Relaxed surfaces of ZrNiH3 (Cmcm)

Miller indices refer to the conventional cell with roughly a = 3.5 Å, b = 10.4 Å, c = 4.3 Å. A slab's termination, or an adsorbate's site, needn't be the most stable one. Unless it was free, the lattice is the bulk crystal's, which may come from another functional.

A (010) slab (12 H, 4 Ni and 4 Zr atoms), relaxed in RPBE:
20
Lattice="3.5399 0 0 0 4.3556 0 0 0 24.2431" pbc="T T F"
H 0 2.268 7.443
H 0 4.265 7.443
Zr 1.77 3.267 8.196
Ni 0 1.089 8.585
H 1.77 1.089 8.656
Ni 0 3.267 10.231
H 1.77 3.267 10.273
Zr 1.77 1.089 10.943
H 0 0.033 11.474
H 0 2.145 11.474
H 1.77 2.211 12.769
H 1.77 4.323 12.769
Zr 0 3.267 13.3
H 0 1.089 13.97
Ni 1.77 1.089 14.012
H 0 3.267 15.587
Ni 1.77 3.267 15.658
Zr 0 1.089 16.047
H 1.77 0.09 16.8
H 1.77 2.088 16.8

A (010) slab with H added as an adsorbate (25 H, 8 Ni and 8 Zr atoms), relaxed in RPBE with the first 26 atoms held:
41
Lattice="3.5399 4.3556 0 -3.5399 4.3556 0 0 0 24.2431" pbc="T T F"
H 0 2.268 6.193
H 0 4.265 6.193
H 0 6.624 6.193
H 0 8.621 6.193
Zr -1.77 3.267 6.946
Zr 1.77 3.267 6.946
Ni 0 1.089 7.335
Ni 0 5.445 7.335
H -1.77 5.445 7.406
H 1.77 5.445 7.406
H -1.77 3.267 9.023
Ni 0 3.267 8.981
H 1.77 3.267 9.023
Ni 0 7.622 8.981
Zr -1.77 5.445 9.693
Zr 1.77 5.445 9.693
H 0 0.033 10.224
H 0 2.145 10.224
H 0 4.389 10.224
H 0 6.5 10.224
H -1.77 2.211 11.519
H 1.77 2.211 11.519
H -1.77 4.323 11.519
H 1.77 4.323 11.519
Zr 0 3.267 12.05
Zr 0 7.622 12.05
H 0 1.089 12.716
H 0 5.445 12.729
Ni -1.792 5.445 12.757
Ni 1.792 5.445 12.757
H 0 3.264 14.318
H 0 7.625 14.318
Ni -1.77 3.267 14.383
Ni 1.77 3.267 14.383
Zr 0 5.445 14.802
Zr 0 1.089 14.996
H -1.716 4.419 15.525
H 1.716 4.419 15.525
H -1.716 6.47 15.525
H 1.716 6.47 15.525
H 0 1.089 16.875

A (010) slab with H added as an adsorbate (25 H, 8 Ni and 8 Zr atoms), relaxed in RPBE with the first 26 atoms held:
41
Lattice="3.5399 4.3556 0 -3.5399 4.3556 0 0 0 24.2431" pbc="T T F"
H 0 2.268 6.193
H 0 4.265 6.193
H 0 6.624 6.193
H 0 8.621 6.193
Zr -1.77 3.267 6.946
Zr 1.77 3.267 6.946
Ni 0 1.089 7.335
Ni 0 5.445 7.335
H -1.77 5.445 7.406
H 1.77 5.445 7.406
H -1.77 3.267 9.023
Ni 0 3.267 8.981
H 1.77 3.267 9.023
Ni 0 7.622 8.981
Zr -1.77 5.445 9.693
Zr 1.77 5.445 9.693
H 0 0.033 10.224
H 0 2.145 10.224
H 0 4.389 10.224
H 0 6.5 10.224
H -1.77 2.211 11.519
H 1.77 2.211 11.519
H -1.77 4.323 11.519
H 1.77 4.323 11.519
Zr 0 3.267 12.05
Zr 0 7.622 12.05
H -0.006 0.993 12.836
Ni 1.767 5.429 12.776
Ni -1.772 5.46 12.776
H -0.006 5.54 12.836
H 0.342 7.622 14.082
H -0.012 3.267 14.159
Ni -1.538 3.267 14.375
Ni 1.534 3.267 14.367
Zr -0.031 0.718 14.97
Zr -0.031 5.816 14.97
H -1.604 2.076 15.529
H 1.531 2.077 15.502
H -1.604 4.457 15.529
H 1.531 4.457 15.502
H -0.088 7.622 16.092

A (010) slab with N added as an adsorbate (24 H, 1 N, 8 Ni and 8 Zr atoms), relaxed in RPBE with the first 26 atoms held:
41
Lattice="3.5399 4.3556 0 -3.5399 4.3556 0 0 0 24.2431" pbc="T T F"
H 0 2.268 6.193
H 0 4.265 6.193
H 0 6.624 6.193
H 0 8.621 6.193
Zr -1.77 3.267 6.946
Zr 1.77 3.267 6.946
Ni 0 1.089 7.335
Ni 0 5.445 7.335
H -1.77 5.445 7.406
H 1.77 5.445 7.406
H -1.77 3.267 9.023
Ni 0 3.267 8.981
H 1.77 3.267 9.023
Ni 0 7.622 8.981
Zr -1.77 5.445 9.693
Zr 1.77 5.445 9.693
H 0 0.033 10.224
H 0 2.145 10.224
H 0 4.389 10.224
H 0 6.5 10.224
H -1.77 2.211 11.519
H 1.77 2.211 11.519
H -1.77 4.323 11.519
H 1.77 4.323 11.519
Zr 0 3.267 12.05
Zr 0 7.622 12.05
Ni 1.761 5.411 12.739
Ni -1.867 5.476 12.725
H -0.036 5.385 12.801
H -0.063 1.162 12.917
H 0.19 3.339 14.037
H -0.066 7.417 14.25
Ni 1.881 3.287 14.361
Zr -0.366 5.13 14.971
Zr -0.539 1.778 15.169
H 1.608 4.549 15.31
H 1.559 2.15 15.465
Ni -2.776 3.462 15.618
N -0.948 3.553 16.056
H 0.897 6.281 16.081
H 0.138 0.342 16.43

A (010) slab with N added as an adsorbate (24 H, 1 N, 8 Ni and 8 Zr atoms), relaxed in RPBE with the first 26 atoms held:
41
Lattice="3.5399 4.3556 0 -3.5399 4.3556 0 0 0 24.2431" pbc="T T F"
H 0 2.268 6.193
H 0 4.265 6.193
H 0 6.624 6.193
H 0 8.621 6.193
Zr -1.77 3.267 6.946
Zr 1.77 3.267 6.946
Ni 0 1.089 7.335
Ni 0 5.445 7.335
H -1.77 5.445 7.406
H 1.77 5.445 7.406
H -1.77 3.267 9.023
Ni 0 3.267 8.981
H 1.77 3.267 9.023
Ni 0 7.622 8.981
Zr -1.77 5.445 9.693
Zr 1.77 5.445 9.693
H 0 0.033 10.224
H 0 2.145 10.224
H 0 4.389 10.224
H 0 6.5 10.224
H -1.77 2.211 11.519
H 1.77 2.211 11.519
H -1.77 4.323 11.519
H 1.77 4.323 11.519
Zr 0 3.267 12.05
Zr 0 7.622 12.05
H 0 1.147 12.818
Ni -1.77 5.445 12.785
H 0 5.387 12.818
Ni 1.77 5.445 12.785
H 0 3.267 13.963
H 0 7.622 14.189
Ni -1.984 3.267 14.443
Ni 1.984 3.267 14.443
Zr 0 1.514 15.041
Zr 0 5.02 15.041
H -2.091 4.452 15.548
H 2.091 4.452 15.548
H -1.449 6.437 15.548
H 1.449 6.437 15.548
N 0 3.267 16.051

A (010) slab with N added as an adsorbate (24 H, 1 N, 8 Ni and 8 Zr atoms), relaxed in RPBE with the first 26 atoms held:
41
Lattice="3.5399 4.3556 0 -3.5399 4.3556 0 0 0 24.2431" pbc="T T F"
H 0 2.268 6.193
H 0 4.265 6.193
H 0 6.624 6.193
H 0 8.621 6.193
Zr -1.77 3.267 6.946
Zr 1.77 3.267 6.946
Ni 0 1.089 7.335
Ni 0 5.445 7.335
H -1.77 5.445 7.406
H 1.77 5.445 7.406
H -1.77 3.267 9.023
Ni 0 3.267 8.981
H 1.77 3.267 9.023
Ni 0 7.622 8.981
Zr -1.77 5.445 9.693
Zr 1.77 5.445 9.693
H 0 0.033 10.224
H 0 2.145 10.224
H 0 4.389 10.224
H 0 6.5 10.224
H -1.77 2.211 11.519
H 1.77 2.211 11.519
H -1.77 4.323 11.519
H 1.77 4.323 11.519
Zr 0 3.267 12.05
Zr 0 7.622 12.05
Ni 1.77 5.459 12.749
H -0.008 1.091 12.759
Ni -1.77 5.439 12.786
H 0.008 5.447 12.759
H 0 3.297 14.26
H -0.002 7.652 14.26
Ni -1.77 3.231 14.37
Ni 1.769 3.314 14.407
Zr 0.097 1.128 14.88
Zr -0.099 5.484 14.88
H 1.769 4.519 15.5
H 1.769 6.442 15.499
H -1.771 4.17 15.584
N -1.771 6.362 15.941
H 1.769 2.473 16.853

A (010) slab (24 H, 8 Ni and 8 Zr atoms), relaxed in RPBE with the first 26 atoms held:
40
Lattice="3.5399 4.3556 0 -3.5399 4.3556 0 0 0 24.2431" pbc="T T F"
H 0 2.268 6.193
H 0 4.265 6.193
H 0 6.624 6.193
H 0 8.621 6.193
Zr -1.77 3.267 6.946
Zr 1.77 3.267 6.946
Ni 0 1.089 7.335
Ni 0 5.445 7.335
H -1.77 5.445 7.406
H 1.77 5.445 7.406
H -1.77 3.267 9.023
Ni 0 3.267 8.981
H 1.77 3.267 9.023
Ni 0 7.622 8.981
Zr -1.77 5.445 9.693
Zr 1.77 5.445 9.693
H 0 0.033 10.224
H 0 2.145 10.224
H 0 4.389 10.224
H 0 6.5 10.224
H -1.77 2.211 11.519
H 1.77 2.211 11.519
H -1.77 4.323 11.519
H 1.77 4.323 11.519
Zr 0 3.267 12.05
Zr 0 7.622 12.05
H 0.001 1.092 12.716
H 0 5.446 12.716
Ni -1.768 5.443 12.759
Ni 1.771 5.441 12.759
H 0.014 3.262 14.333
H 0.018 7.623 14.334
Ni -1.755 3.263 14.396
Ni 1.785 3.265 14.401
Zr 0.013 1.085 14.791
Zr 0.01 5.444 14.792
H -1.754 4.442 15.533
H 1.782 4.441 15.548
H -1.757 6.444 15.542
H 1.785 6.439 15.536
